Relaxed structures from a DFT study of an adlayer of PF3 on Si-terminated CoSi2(111)

They can include metastable forms and reference structures, such as a clean host or a free molecule. Learned potentials proposed many of the starting structures, and made any amorphous part.

A slab (Co36F3PSi72), relaxed in rev-vdW-DF2 with the first 54 atoms held:
112
Lattice="11.3475 0 0 -5.6737 9.8272 0 0 0 27.5" pbc="T T F"
Si 0 2.184 6
Si 3.783 2.184 6
Si 7.565 2.184 6
Si -1.891 5.46 6
Si 1.891 5.46 6
Si 5.674 5.46 6
Si -3.782 8.735 6
Si 0 8.735 6
Si 3.783 8.735 6
Co 1.891 1.092 6.772
Co 5.674 1.092 6.772
Co 9.456 1.092 6.772
Co 0 4.368 6.772
Co 3.783 4.368 6.772
Co 7.565 4.368 6.772
Co -1.891 7.643 6.772
Co 1.891 7.643 6.772
Co 5.674 7.643 6.772
Si 0 0 7.544
Si 3.783 0 7.544
Si 7.565 0 7.544
Si -1.891 3.276 7.544
Si 1.891 3.276 7.544
Si 5.674 3.276 7.544
Si -3.783 6.552 7.544
Si 0 6.552 7.544
Si 3.783 6.552 7.544
Si 1.891 1.092 9.088
Si 5.674 1.092 9.088
Si 9.456 1.092 9.088
Si 0 4.368 9.088
Si 3.783 4.368 9.088
Si 7.565 4.368 9.088
Si -1.891 7.643 9.088
Si 1.891 7.643 9.088
Si 5.674 7.643 9.088
Co 0 0 9.861
Co 3.783 0 9.861
Co 7.565 0 9.861
Co -1.891 3.276 9.861
Co 1.891 3.276 9.861
Co 5.674 3.276 9.861
Co -3.783 6.552 9.861
Co 0 6.552 9.861
Co 3.783 6.552 9.861
Si 0 2.184 10.633
Si 3.783 2.184 10.633
Si 7.565 2.184 10.633
Si -1.891 5.46 10.633
Si 1.891 5.46 10.633
Si 5.674 5.46 10.633
Si -3.782 8.735 10.633
Si 0 8.735 10.633
Si 3.783 8.735 10.633
Si -1.864 3.259 12.185
Si 1.92 3.259 12.184
Si 5.702 3.284 12.197
Si -3.756 6.536 12.185
Si 0.028 6.537 12.185
Si 3.812 6.539 12.186
Si -5.648 9.808 12.186
Si -1.884 9.799 12.197
Si 1.937 9.801 12.198
Co 0.027 2.169 12.925
Co 3.81 2.168 12.925
Co 7.591 2.169 12.926
Co -1.865 5.445 12.925
Co 1.918 5.444 12.925
Co 0.026 8.72 12.926
Co 5.699 5.479 12.973
Co -3.786 8.704 12.973
Co 3.833 8.706 12.974
Si 1.912 1.08 13.704
Si 5.695 1.08 13.699
Si 9.479 1.082 13.706
Si 0.021 4.356 13.694
Si 3.803 4.356 13.704
Si 7.588 4.357 13.706
Si -1.871 7.629 13.706
Si 1.912 7.629 13.706
Si 5.693 7.632 13.813
Si 0.018 2.201 15.223
Si 3.8 2.174 15.237
Si 7.585 2.174 15.239
Si -1.85 5.436 15.222
Si 1.885 5.435 15.223
Si 0.018 8.723 15.239
Si 5.691 5.474 15.295
Si -3.786 8.713 15.295
Si 3.82 8.713 15.294
Co 1.909 1.083 16.003
Co 5.69 1.083 16.003
Co 9.472 1.083 16.005
Co 0.015 4.359 16.005
Co 3.799 4.357 16.002
Co 7.581 4.358 16.005
Co -1.875 7.635 16.005
Co 1.907 7.634 16.005
Co 5.688 7.635 16.395
Si 3.806 0 16.677
Si 7.565 0 16.681
Si 0.015 0.112 16.679
Si -1.878 3.27 16.696
Si 1.903 3.269 16.693
Si 5.686 3.256 16.677
Si -3.668 6.485 16.682
Si 0.012 6.543 16.696
Si 3.693 6.482 16.678
P 5.678 7.64 18.469
F 5.677 6.273 19.266
F -4.487 8.326 19.267
F 4.491 8.323 19.263

A slab (Co36F3PSi72), relaxed in rev-vdW-DF2 with the first 54 atoms held:
112
Lattice="11.3475 0 0 -5.6737 9.8272 0 0 0 27.5" pbc="T T F"
Si 0 2.184 6
Si 3.783 2.184 6
Si 7.565 2.184 6
Si -1.891 5.46 6
Si 1.891 5.46 6
Si 5.674 5.46 6
Si -3.782 8.735 6
Si 0 8.735 6
Si 3.783 8.735 6
Co 1.891 1.092 6.772
Co 5.674 1.092 6.772
Co 9.456 1.092 6.772
Co 0 4.368 6.772
Co 3.783 4.368 6.772
Co 7.565 4.368 6.772
Co -1.891 7.643 6.772
Co 1.891 7.643 6.772
Co 5.674 7.643 6.772
Si 0 0 7.544
Si 3.783 0 7.544
Si 7.565 0 7.544
Si -1.891 3.276 7.544
Si 1.891 3.276 7.544
Si 5.674 3.276 7.544
Si -3.783 6.552 7.544
Si 0 6.552 7.544
Si 3.783 6.552 7.544
Si 1.891 1.092 9.088
Si 5.674 1.092 9.088
Si 9.456 1.092 9.088
Si 0 4.368 9.088
Si 3.783 4.368 9.088
Si 7.565 4.368 9.088
Si -1.891 7.643 9.088
Si 1.891 7.643 9.088
Si 5.674 7.643 9.088
Co 0 0 9.861
Co 3.783 0 9.861
Co 7.565 0 9.861
Co -1.891 3.276 9.861
Co 1.891 3.276 9.861
Co 5.674 3.276 9.861
Co -3.783 6.552 9.861
Co 0 6.552 9.861
Co 3.783 6.552 9.861
Si 0 2.184 10.633
Si 3.783 2.184 10.633
Si 7.565 2.184 10.633
Si -1.891 5.46 10.633
Si 1.891 5.46 10.633
Si 5.674 5.46 10.633
Si -3.782 8.735 10.633
Si 0 8.735 10.633
Si 3.783 8.735 10.633
Si -1.859 3.256 12.193
Si 1.92 3.258 12.178
Si 5.702 3.258 12.193
Si -3.752 6.532 12.191
Si 0.031 6.531 12.193
Si 3.812 6.531 12.193
Si -5.642 9.809 12.193
Si -1.863 9.809 12.193
Si 1.921 9.808 12.191
Co 0.028 2.166 12.946
Co 3.809 2.167 12.944
Co 7.592 2.166 12.942
Co -1.867 5.444 12.932
Co 1.919 5.442 12.946
Co 5.704 5.444 12.932
Co -3.756 8.713 12.932
Co 0.027 8.718 12.942
Co 3.809 8.718 12.943
Si 1.913 1.075 13.703
Si 5.698 1.076 13.708
Si 9.475 1.077 13.709
Si 0.02 4.354 13.702
Si 3.806 4.354 13.703
Si 7.587 4.354 13.713
Si -1.87 7.628 13.713
Si 1.912 7.632 13.71
Si 5.696 7.628 13.715
Si -1.875 5.448 15.246
Si 5.697 5.447 15.245
Si -3.762 8.717 15.245
Si 0.003 2.161 15.259
Si 3.818 2.161 15.257
Si 7.585 2.172 15.26
Si 1.91 5.466 15.258
Si 0.018 8.72 15.26
Si 3.806 8.719 15.262
Co 1.909 1.074 16
Co 5.693 1.078 16.017
Co 9.472 1.078 16.019
Co 0.013 4.357 15.999
Co 3.803 4.358 16.001
Co 7.583 4.359 16.018
Co -1.877 7.628 16.018
Co 1.909 7.634 16.019
Co 5.697 7.627 16.021
Si 1.907 3.264 16.601
Si -1.883 3.27 16.684
Si 5.69 3.271 16.68
Si -3.769 6.541 16.705
Si 0.007 6.543 16.683
Si 3.801 6.542 16.682
Si -5.658 9.811 16.681
Si -1.881 9.811 16.68
Si 1.904 9.818 16.697
P 1.894 3.258 18.861
F 0.705 2.542 19.59
F 3.1 2.586 19.602
F 1.865 4.639 19.603

A slab (Co36F9P3Si72), relaxed in rev-vdW-DF2 with the first 54 atoms held:
120
Lattice="11.3475 0 0 -5.6737 9.8272 0 0 0 27.5" pbc="T T F"
Si 0 2.184 6
Si 3.783 2.184 6
Si 7.565 2.184 6
Si -1.891 5.46 6
Si 1.891 5.46 6
Si 5.674 5.46 6
Si -3.782 8.735 6
Si 0 8.735 6
Si 3.783 8.735 6
Co 1.891 1.092 6.772
Co 5.674 1.092 6.772
Co 9.456 1.092 6.772
Co 0 4.368 6.772
Co 3.783 4.368 6.772
Co 7.565 4.368 6.772
Co -1.891 7.643 6.772
Co 1.891 7.643 6.772
Co 5.674 7.643 6.772
Si 0 0 7.544
Si 3.783 0 7.544
Si 7.565 0 7.544
Si -1.891 3.276 7.544
Si 1.891 3.276 7.544
Si 5.674 3.276 7.544
Si -3.783 6.552 7.544
Si 0 6.552 7.544
Si 3.783 6.552 7.544
Si 1.891 1.092 9.088
Si 5.674 1.092 9.088
Si 9.456 1.092 9.088
Si 0 4.368 9.088
Si 3.783 4.368 9.088
Si 7.565 4.368 9.088
Si -1.891 7.643 9.088
Si 1.891 7.643 9.088
Si 5.674 7.643 9.088
Co 0 0 9.861
Co 3.783 0 9.861
Co 7.565 0 9.861
Co -1.891 3.276 9.861
Co 1.891 3.276 9.861
Co 5.674 3.276 9.861
Co -3.783 6.552 9.861
Co 0 6.552 9.861
Co 3.783 6.552 9.861
Si 0 2.184 10.633
Si 3.783 2.184 10.633
Si 7.565 2.184 10.633
Si -1.891 5.46 10.633
Si 1.891 5.46 10.633
Si 5.674 5.46 10.633
Si -3.782 8.735 10.633
Si 0 8.735 10.633
Si 3.783 8.735 10.633
Si 3.781 0.025 12.175
Si -1.893 3.301 12.175
Si 1.869 3.265 12.175
Si 5.692 3.265 12.175
Si 0.018 6.541 12.175
Si 7.543 6.541 12.175
Si 3.781 6.576 12.175
Si -5.655 9.817 12.175
Si 1.869 9.816 12.175
Co -0.027 2.171 12.955
Co 3.78 2.214 12.955
Co 7.588 2.171 12.953
Co 1.914 5.447 12.953
Co 5.647 5.447 12.955
Co -1.893 5.49 12.955
Co -3.76 8.722 12.953
Co -0.027 8.722 12.955
Co 3.78 8.765 12.955
Si 1.886 1.095 13.685
Si 5.669 1.095 13.685
Si 9.45 1.096 13.737
Si -0.005 4.371 13.685
Si 3.776 4.372 13.738
Si 7.56 4.37 13.685
Si -1.898 7.647 13.738
Si 1.886 7.646 13.685
Si 5.669 7.647 13.685
Si -0.067 2.165 15.249
Si 7.601 2.163 15.248
Si 3.766 2.252 15.249
Si 1.927 5.439 15.248
Si 5.607 5.441 15.249
Si -1.908 5.528 15.249
Si -3.747 8.715 15.248
Si -0.067 8.716 15.249
Si 3.766 8.803 15.249
Co 1.874 1.102 15.981
Co 5.657 1.103 15.981
Co -0.017 4.379 15.981
Co 7.548 4.378 15.981
Co 1.874 7.654 15.981
Co 5.657 7.654 15.981
Co 9.44 1.102 16.395
Co 3.766 4.378 16.394
Co -1.908 7.654 16.395
Si 3.766 0.115 16.639
Si 1.784 3.233 16.639
Si 5.748 3.234 16.64
Si -1.908 3.39 16.639
Si 0.074 6.509 16.64
Si 7.458 6.509 16.639
Si 3.766 6.666 16.639
Si -5.6 9.785 16.64
Si 1.784 9.785 16.639
P 9.436 1.104 18.459
P 3.763 4.38 18.458
P -1.911 7.656 18.459
F -0.726 1.788 19.252
F 8.251 1.79 19.252
F 3.764 3.012 19.252
F 2.577 5.064 19.251
F 4.947 5.066 19.252
F -1.91 6.288 19.252
F -3.097 8.34 19.251
F -0.727 8.342 19.252
F 3.761 9.563 19.252

A slab (Co36F9P3Si72), relaxed in rev-vdW-DF2 with the first 54 atoms held:
120
Lattice="11.3475 0 0 -5.6737 9.8272 0 0 0 27.5" pbc="T T F"
Si 0 2.184 6
Si 3.783 2.184 6
Si 7.565 2.184 6
Si -1.891 5.46 6
Si 1.891 5.46 6
Si 5.674 5.46 6
Si -3.782 8.735 6
Si 0 8.735 6
Si 3.783 8.735 6
Co 1.891 1.092 6.772
Co 5.674 1.092 6.772
Co 9.456 1.092 6.772
Co 0 4.368 6.772
Co 3.783 4.368 6.772
Co 7.565 4.368 6.772
Co -1.891 7.643 6.772
Co 1.891 7.643 6.772
Co 5.674 7.643 6.772
Si 0 0 7.544
Si 3.783 0 7.544
Si 7.565 0 7.544
Si -1.891 3.276 7.544
Si 1.891 3.276 7.544
Si 5.674 3.276 7.544
Si -3.783 6.552 7.544
Si 0 6.552 7.544
Si 3.783 6.552 7.544
Si 1.891 1.092 9.088
Si 5.674 1.092 9.088
Si 9.456 1.092 9.088
Si 0 4.368 9.088
Si 3.783 4.368 9.088
Si 7.565 4.368 9.088
Si -1.891 7.643 9.088
Si 1.891 7.643 9.088
Si 5.674 7.643 9.088
Co 0 0 9.861
Co 3.783 0 9.861
Co 7.565 0 9.861
Co -1.891 3.276 9.861
Co 1.891 3.276 9.861
Co 5.674 3.276 9.861
Co -3.783 6.552 9.861
Co 0 6.552 9.861
Co 3.783 6.552 9.861
Si 0 2.184 10.633
Si 3.783 2.184 10.633
Si 7.565 2.184 10.633
Si -1.891 5.46 10.633
Si 1.891 5.46 10.633
Si 5.674 5.46 10.633
Si -3.782 8.735 10.633
Si 0 8.735 10.633
Si 3.783 8.735 10.633
Si -0.003 0.033 12.179
Si 3.775 0.03 12.177
Si 7.565 0.001 12.162
Si -1.89 3.282 12.159
Si 1.863 3.27 12.171
Si 5.687 3.272 12.175
Si 0.019 6.535 12.177
Si 7.563 6.535 12.191
Si 3.759 6.556 12.189
Co 7.589 2.171 12.945
Co -3.788 8.748 12.908
Co -0.005 8.738 12.896
Co 3.781 8.763 12.947
Co -0.033 2.211 13.033
Co 3.774 2.222 12.954
Co -1.865 5.447 12.959
Co 1.887 5.424 13.028
Co 5.648 5.448 12.955
Si 1.887 1.102 13.696
Si 5.665 1.101 13.664
Si 9.447 1.094 13.745
Si 7.564 4.368 13.678
Si -1.901 7.65 13.664
Si 1.882 7.653 13.675
Si 5.67 7.651 13.678
Si -0.011 4.376 13.783
Si 3.781 4.372 13.774
Si 7.583 2.141 15.225
Si -3.78 8.75 15.19
Si -0.051 8.769 15.155
Si 3.768 8.804 15.241
Si -0.063 2.205 15.339
Si 3.779 2.219 15.252
Si 1.877 5.443 15.341
Si -1.88 5.484 15.255
Si 5.647 5.462 15.257
Co 1.871 1.123 15.998
Co 5.65 1.107 15.966
Co 7.562 4.371 15.969
Co -1.916 7.666 15.979
Co 1.873 7.663 15.96
Co 5.659 7.66 15.978
Co 9.428 1.084 16.403
Co 3.792 4.388 16.418
Co -0.02 4.415 16.502
Si 5.769 3.224 16.617
Si 9.353 3.32 16.649
Si 7.547 6.574 16.638
Si -0.026 6.716 16.619
Si 3.768 6.681 16.626
Si 1.745 9.774 16.635
Si 3.765 0.009 16.659
Si 1.885 3.205 16.68
Si -5.588 9.777 16.664
P 9.331 0.915 18.46
P 4.012 4.426 18.474
P -0.106 4.623 18.572
F 5.318 5.028 19.132
F 3.56 9.326 19.159
F -0.832 1.468 19.35
F 8.163 1.619 19.263
F 3.965 3.079 19.301
F -1.505 4.564 19.314
F 0.401 5.937 19.305
F 2.983 5.229 19.367
F 0.662 3.608 19.506

A slab (Co36F12P4Si72), relaxed in rev-vdW-DF2 with the first 54 atoms held:
124
Lattice="11.3475 0 0 -5.6737 9.8272 0 0 0 27.5" pbc="T T F"
Si 0 2.184 6
Si 3.783 2.184 6
Si 7.565 2.184 6
Si -1.891 5.46 6
Si 1.891 5.46 6
Si 5.674 5.46 6
Si -3.782 8.735 6
Si 0 8.735 6
Si 3.783 8.735 6
Co 1.891 1.092 6.772
Co 5.674 1.092 6.772
Co 9.456 1.092 6.772
Co 0 4.368 6.772
Co 3.783 4.368 6.772
Co 7.565 4.368 6.772
Co -1.891 7.643 6.772
Co 1.891 7.643 6.772
Co 5.674 7.643 6.772
Si 0 0 7.544
Si 3.783 0 7.544
Si 7.565 0 7.544
Si -1.891 3.276 7.544
Si 1.891 3.276 7.544
Si 5.674 3.276 7.544
Si -3.783 6.552 7.544
Si 0 6.552 7.544
Si 3.783 6.552 7.544
Si 1.891 1.092 9.088
Si 5.674 1.092 9.088
Si 9.456 1.092 9.088
Si 0 4.368 9.088
Si 3.783 4.368 9.088
Si 7.565 4.368 9.088
Si -1.891 7.643 9.088
Si 1.891 7.643 9.088
Si 5.674 7.643 9.088
Co 0 0 9.861
Co 3.783 0 9.861
Co 7.565 0 9.861
Co -1.891 3.276 9.861
Co 1.891 3.276 9.861
Co 5.674 3.276 9.861
Co -3.783 6.552 9.861
Co 0 6.552 9.861
Co 3.783 6.552 9.861
Si 0 2.184 10.633
Si 3.783 2.184 10.633
Si 7.565 2.184 10.633
Si -1.891 5.46 10.633
Si 1.891 5.46 10.633
Si 5.674 5.46 10.633
Si -3.782 8.735 10.633
Si 0 8.735 10.633
Si 3.783 8.735 10.633
Si 0.005 0.022 12.178
Si 3.768 0.03 12.164
Si -1.896 3.311 12.16
Si 1.85 3.272 12.159
Si 5.685 3.272 12.164
Si 0.011 6.537 12.159
Si 7.56 6.535 12.179
Si 3.75 6.563 12.178
Si 1.862 9.818 12.164
Co 3.768 2.222 12.94
Co 7.583 2.176 12.94
Co 5.645 5.452 12.944
Co -3.773 8.733 12.942
Co -0.039 8.726 12.941
Co 3.767 8.763 12.943
Co -0.043 2.211 13.027
Co 1.877 5.428 13.026
Co -1.869 5.481 13.028
Si 1.881 1.103 13.674
Si 5.66 1.1 13.653
Si 9.439 1.094 13.718
Si 3.774 4.377 13.715
Si 7.554 4.37 13.674
Si -1.909 7.655 13.713
Si 1.871 7.652 13.675
Si 5.66 7.651 13.661
Si -0.014 4.376 13.762
Si 7.585 2.141 15.215
Si 3.784 2.264 15.216
Si 5.608 5.441 15.227
Si -3.757 8.73 15.225
Si -0.094 8.739 15.216
Si 3.751 8.799 15.226
Si -0.076 2.205 15.327
Si 1.886 5.423 15.327
Si -1.881 5.513 15.327
Co 1.87 1.122 15.966
Co 5.649 1.107 15.95
Co 7.552 4.369 15.966
Co 1.851 7.652 15.966
Co 5.65 7.657 15.955
Co 9.422 1.07 16.42
Co 3.791 4.39 16.424
Co -1.941 7.682 16.423
Co -0.026 4.381 16.535
Si 3.764 0.146 16.611
Si 5.761 3.218 16.612
Si 7.442 6.509 16.612
Si 3.761 6.678 16.613
Si -5.599 9.781 16.614
Si 1.748 9.778 16.611
Si 1.901 3.199 16.651
Si 9.336 3.303 16.651
Si 0.038 6.64 16.651
P 9.362 0.83 18.47
P 4.031 4.457 18.473
P -2.119 7.855 18.472
P -0.025 4.381 18.612
F 5.342 5.065 19.116
F -3.3 8.687 19.115
F 3.56 9.218 19.113
F 8.227 1.534 19.316
F 3.989 3.122 19.319
F -0.941 8.484 19.318
F 10.583 1.305 19.358
F 0.923 3.403 19.422
F -1.346 4.049 19.421
F 3.009 5.277 19.36
F 0.347 5.691 19.421
F -2.32 6.56 19.359

A slab (Co36F12P4Si72), relaxed in rev-vdW-DF2 with the first 54 atoms held:
124
Lattice="11.3475 0 0 -5.6737 9.8272 0 0 0 27.5" pbc="T T F"
Si 0 2.184 6
Si 3.783 2.184 6
Si 7.565 2.184 6
Si -1.891 5.46 6
Si 1.891 5.46 6
Si 5.674 5.46 6
Si -3.782 8.735 6
Si 0 8.735 6
Si 3.783 8.735 6
Co 1.891 1.092 6.772
Co 5.674 1.092 6.772
Co 9.456 1.092 6.772
Co 0 4.368 6.772
Co 3.783 4.368 6.772
Co 7.565 4.368 6.772
Co -1.891 7.643 6.772
Co 1.891 7.643 6.772
Co 5.674 7.643 6.772
Si 0 0 7.544
Si 3.783 0 7.544
Si 7.565 0 7.544
Si -1.891 3.276 7.544
Si 1.891 3.276 7.544
Si 5.674 3.276 7.544
Si -3.783 6.552 7.544
Si 0 6.552 7.544
Si 3.783 6.552 7.544
Si 1.891 1.092 9.088
Si 5.674 1.092 9.088
Si 9.456 1.092 9.088
Si 0 4.368 9.088
Si 3.783 4.368 9.088
Si 7.565 4.368 9.088
Si -1.891 7.643 9.088
Si 1.891 7.643 9.088
Si 5.674 7.643 9.088
Co 0 0 9.861
Co 3.783 0 9.861
Co 7.565 0 9.861
Co -1.891 3.276 9.861
Co 1.891 3.276 9.861
Co 5.674 3.276 9.861
Co -3.783 6.552 9.861
Co 0 6.552 9.861
Co 3.783 6.552 9.861
Si 0 2.184 10.633
Si 3.783 2.184 10.633
Si 7.565 2.184 10.633
Si -1.891 5.46 10.633
Si 1.891 5.46 10.633
Si 5.674 5.46 10.633
Si -3.782 8.735 10.633
Si 0 8.735 10.633
Si 3.783 8.735 10.633
Si 7.559 0.029 12.171
Si 1.908 3.287 12.191
Si 5.672 3.272 12.159
Si 9.43 3.262 12.178
Si 3.796 6.542 12.175
Si -3.78 6.551 12.162
Si -0.012 6.571 12.189
Si -1.863 9.82 12.177
Si 5.648 9.82 12.177
Co -0.009 2.184 12.909
Co -1.911 5.448 12.948
Co 5.701 5.446 12.944
Co -3.782 8.739 12.895
Co 3.81 2.168 12.96
Co 7.529 2.201 13.033
Co 1.892 5.489 12.957
Co 3.748 8.725 12.952
Co 0.033 8.758 13.029
Si 1.885 1.098 13.664
Si 9.449 1.092 13.695
Si -0.004 4.369 13.68
Si 3.786 4.369 13.68
Si 7.563 4.376 13.745
Si -1.9 7.647 13.675
Si 5.666 7.647 13.66
Si 5.665 1.099 13.785
Si 1.891 7.643 13.773
Si -0.005 2.179 15.19
Si -1.949 5.439 15.242
Si 5.725 5.465 15.224
Si -3.83 8.763 15.153
Si 3.773 2.163 15.256
Si 7.52 2.232 15.34
Si 1.882 5.484 15.26
Si 3.752 8.721 15.251
Si 0.015 8.757 15.343
Co 1.865 1.102 15.98
Co 9.425 1.096 15.994
Co -0.014 4.373 15.983
Co 3.785 4.369 15.971
Co -1.91 7.652 15.96
Co 5.655 7.658 15.959
Co 7.566 4.401 16.407
Co 1.886 7.627 16.423
Co 5.629 1.088 16.502
Si 11.332 0.011 16.646
Si 1.87 3.28 16.641
Si -0.112 6.502 16.633
Si 3.885 6.497 16.618
Si -3.804 6.707 16.63
Si -2.04 9.768 16.62
Si 7.63 0.044 16.684
Si -1.799 3.227 16.668
Si 5.591 3.346 16.655
P 7.667 4.583 18.465
P 1.975 7.416 18.478
P 5.399 1.057 18.572
F 2.1 5.984 19.138
F -2.495 5.37 19.154
F 4.723 2.285 19.308
F 6.48 5.257 19.263
F 3.135 8.119 19.298
F -1.135 9.769 19.301
F 7.772 3.286 19.363
F 0.781 7.92 19.383
F 6.665 0.927 19.508
F -3.97 8.519 19.683
P -5.041 9.688 19.843
F 1.651 1.059 20.086
F -5.42 9.415 21.364

A slab (Co36F12P4Si72), relaxed in rev-vdW-DF2 with the first 54 atoms held:
124
Lattice="11.3475 0 0 -5.6737 9.8272 0 0 0 27.5" pbc="T T F"
Si 0 2.184 6
Si 3.783 2.184 6
Si 7.565 2.184 6
Si -1.891 5.46 6
Si 1.891 5.46 6
Si 5.674 5.46 6
Si -3.782 8.735 6
Si 0 8.735 6
Si 3.783 8.735 6
Co 1.891 1.092 6.772
Co 5.674 1.092 6.772
Co 9.456 1.092 6.772
Co 0 4.368 6.772
Co 3.783 4.368 6.772
Co 7.565 4.368 6.772
Co -1.891 7.643 6.772
Co 1.891 7.643 6.772
Co 5.674 7.643 6.772
Si 0 0 7.544
Si 3.783 0 7.544
Si 7.565 0 7.544
Si -1.891 3.276 7.544
Si 1.891 3.276 7.544
Si 5.674 3.276 7.544
Si -3.783 6.552 7.544
Si 0 6.552 7.544
Si 3.783 6.552 7.544
Si 1.891 1.092 9.088
Si 5.674 1.092 9.088
Si 9.456 1.092 9.088
Si 0 4.368 9.088
Si 3.783 4.368 9.088
Si 7.565 4.368 9.088
Si -1.891 7.643 9.088
Si 1.891 7.643 9.088
Si 5.674 7.643 9.088
Co 0 0 9.861
Co 3.783 0 9.861
Co 7.565 0 9.861
Co -1.891 3.276 9.861
Co 1.891 3.276 9.861
Co 5.674 3.276 9.861
Co -3.783 6.552 9.861
Co 0 6.552 9.861
Co 3.783 6.552 9.861
Si 0 2.184 10.633
Si 3.783 2.184 10.633
Si 7.565 2.184 10.633
Si -1.891 5.46 10.633
Si 1.891 5.46 10.633
Si 5.674 5.46 10.633
Si -3.782 8.735 10.633
Si 0 8.735 10.633
Si 3.783 8.735 10.633
Si 9.446 3.281 12.145
Si -0.012 0.033 12.16
Si 3.748 0.018 12.181
Si 1.861 3.272 12.159
Si 5.674 3.302 12.179
Si 0.017 6.543 12.165
Si 7.547 6.538 12.177
Si 3.756 6.563 12.171
Si 1.91 9.818 12.167
Co 3.764 2.221 12.946
Co 7.579 2.175 12.934
Co -1.874 5.452 12.94
Co -0.005 8.739 12.889
Co -0.044 2.213 13.023
Co 1.887 5.431 13.023
Co 5.633 5.486 13.027
Co -3.826 8.733 12.953
Co 3.806 8.75 13.021
Si 5.658 1.103 13.642
Si -1.907 7.653 13.645
Si 1.873 1.104 13.683
Si 9.439 1.097 13.728
Si -0.012 4.381 13.718
Si 7.561 4.37 13.66
Si 1.877 7.651 13.676
Si 5.665 7.655 13.746
Si 3.768 4.369 13.758
Si -0.048 8.766 15.136
Si 7.58 2.14 15.204
Si 3.763 2.214 15.237
Si -1.839 5.465 15.215
Si -3.823 8.736 15.246
Si -0.085 2.25 15.313
Si 1.859 5.421 15.327
Si 5.631 5.491 15.333
Si 3.801 8.769 15.322
Co 5.643 1.102 15.946
Co 7.568 4.37 15.941
Co 1.844 1.121 15.979
Co 1.881 7.647 15.966
Co -1.916 7.667 15.95
Co 9.404 1.096 16.422
Co -0.023 4.424 16.497
Co 3.781 4.358 16.45
Co 5.688 7.647 16.528
Si 3.762 0.012 16.619
Si 0.043 0.069 16.646
Si 5.775 3.217 16.58
Si 9.357 3.34 16.645
Si -3.686 6.501 16.579
Si -0.034 6.718 16.604
Si 1.731 9.767 16.612
Si 1.855 3.198 16.674
Si 3.688 6.607 16.68
P 9.146 1.057 18.47
P 3.962 4.126 18.497
P -0.114 4.693 18.552
P 5.951 7.64 18.59
F 7.964 1.85 19.157
F 3.817 2.699 19.161
F 5.297 4.546 19.24
F 3.257 9.511 19.229
F -1.523 4.841 19.259
F 0.556 5.945 19.265
F 6.986 6.668 19.304
F -4.892 8.953 19.324
F 10.296 1.582 19.415
F 0.497 3.613 19.525
F 2.984 4.893 19.471
F 4.739 7.329 19.553

A slab (Co36F12P4Si72), relaxed in rev-vdW-DF2 with the first 54 atoms held:
124
Lattice="11.3475 0 0 -5.6737 9.8272 0 0 0 27.5" pbc="T T F"
Si 0 2.184 6
Si 3.783 2.184 6
Si 7.565 2.184 6
Si -1.891 5.46 6
Si 1.891 5.46 6
Si 5.674 5.46 6
Si -3.782 8.735 6
Si 0 8.735 6
Si 3.783 8.735 6
Co 1.891 1.092 6.772
Co 5.674 1.092 6.772
Co 9.456 1.092 6.772
Co 0 4.368 6.772
Co 3.783 4.368 6.772
Co 7.565 4.368 6.772
Co -1.891 7.643 6.772
Co 1.891 7.643 6.772
Co 5.674 7.643 6.772
Si 0 0 7.544
Si 3.783 0 7.544
Si 7.565 0 7.544
Si -1.891 3.276 7.544
Si 1.891 3.276 7.544
Si 5.674 3.276 7.544
Si -3.783 6.552 7.544
Si 0 6.552 7.544
Si 3.783 6.552 7.544
Si 1.891 1.092 9.088
Si 5.674 1.092 9.088
Si 9.456 1.092 9.088
Si 0 4.368 9.088
Si 3.783 4.368 9.088
Si 7.565 4.368 9.088
Si -1.891 7.643 9.088
Si 1.891 7.643 9.088
Si 5.674 7.643 9.088
Co 0 0 9.861
Co 3.783 0 9.861
Co 7.565 0 9.861
Co -1.891 3.276 9.861
Co 1.891 3.276 9.861
Co 5.674 3.276 9.861
Co -3.783 6.552 9.861
Co 0 6.552 9.861
Co 3.783 6.552 9.861
Si 0 2.184 10.633
Si 3.783 2.184 10.633
Si 7.565 2.184 10.633
Si -1.891 5.46 10.633
Si 1.891 5.46 10.633
Si 5.674 5.46 10.633
Si -3.782 8.735 10.633
Si 0 8.735 10.633
Si 3.783 8.735 10.633
Si 3.776 0.03 12.171
Si -1.875 3.288 12.191
Si 1.889 3.272 12.159
Si 5.647 3.263 12.178
Si 0.013 6.542 12.175
Si -3.794 6.571 12.189
Si 3.785 6.551 12.162
Si -5.645 9.82 12.177
Si 1.865 9.82 12.177
Co 7.556 2.185 12.908
Co 1.918 5.446 12.945
Co 5.654 5.448 12.948
Co 3.783 8.739 12.895
Co 0.027 2.169 12.96
Co 3.746 2.202 13.033
Co -1.89 5.489 12.957
Co -0.035 8.725 12.952
Co -3.75 8.759 13.029
Si 5.667 1.092 13.694
Si 9.45 1.099 13.664
Si 0.004 4.369 13.68
Si 3.781 4.376 13.745
Si 7.561 4.369 13.68
Si 1.883 7.648 13.66
Si 5.665 7.647 13.675
Si 1.882 1.099 13.785
Si -1.892 7.644 13.773
Si 7.559 2.18 15.189
Si 5.615 5.439 15.242
Si 1.942 5.466 15.224
Si 3.735 8.764 15.153
Si -0.01 2.164 15.256
Si 3.737 2.232 15.34
Si -1.901 5.485 15.26
Si -0.031 8.721 15.251
Si -3.768 8.758 15.343
Co 5.642 1.097 15.994
Co 9.429 1.103 15.979
Co 0.002 4.37 15.972
Co 7.55 4.374 15.983
Co 1.872 7.659 15.96
Co 5.654 7.652 15.96
Co 3.783 4.402 16.408
Co -1.896 7.628 16.423
Co 1.846 1.089 16.502
Si 7.549 0.012 16.646
Si 9.435 3.281 16.641
Si 0.101 6.497 16.618
Si 7.452 6.503 16.633
Si 3.76 6.708 16.631
Si 5.524 9.769 16.619
Si 3.847 0.045 16.684
Si 5.765 3.228 16.668
Si 1.808 3.347 16.655
P 3.884 4.584 18.465
P -1.808 7.418 18.478
P 1.615 1.059 18.572
F -1.683 5.987 19.138
F 5.07 5.371 19.154
F 0.939 2.287 19.308
F 2.697 5.259 19.263
F -0.648 8.122 19.298
F -4.92 9.771 19.301
F 3.988 3.287 19.364
F -3.002 7.922 19.382
F 2.88 0.929 19.509
F 3.582 8.55 19.69
P 2.509 9.72 19.831
F 9.199 1.094 20.068
F 2.12 9.464 21.353
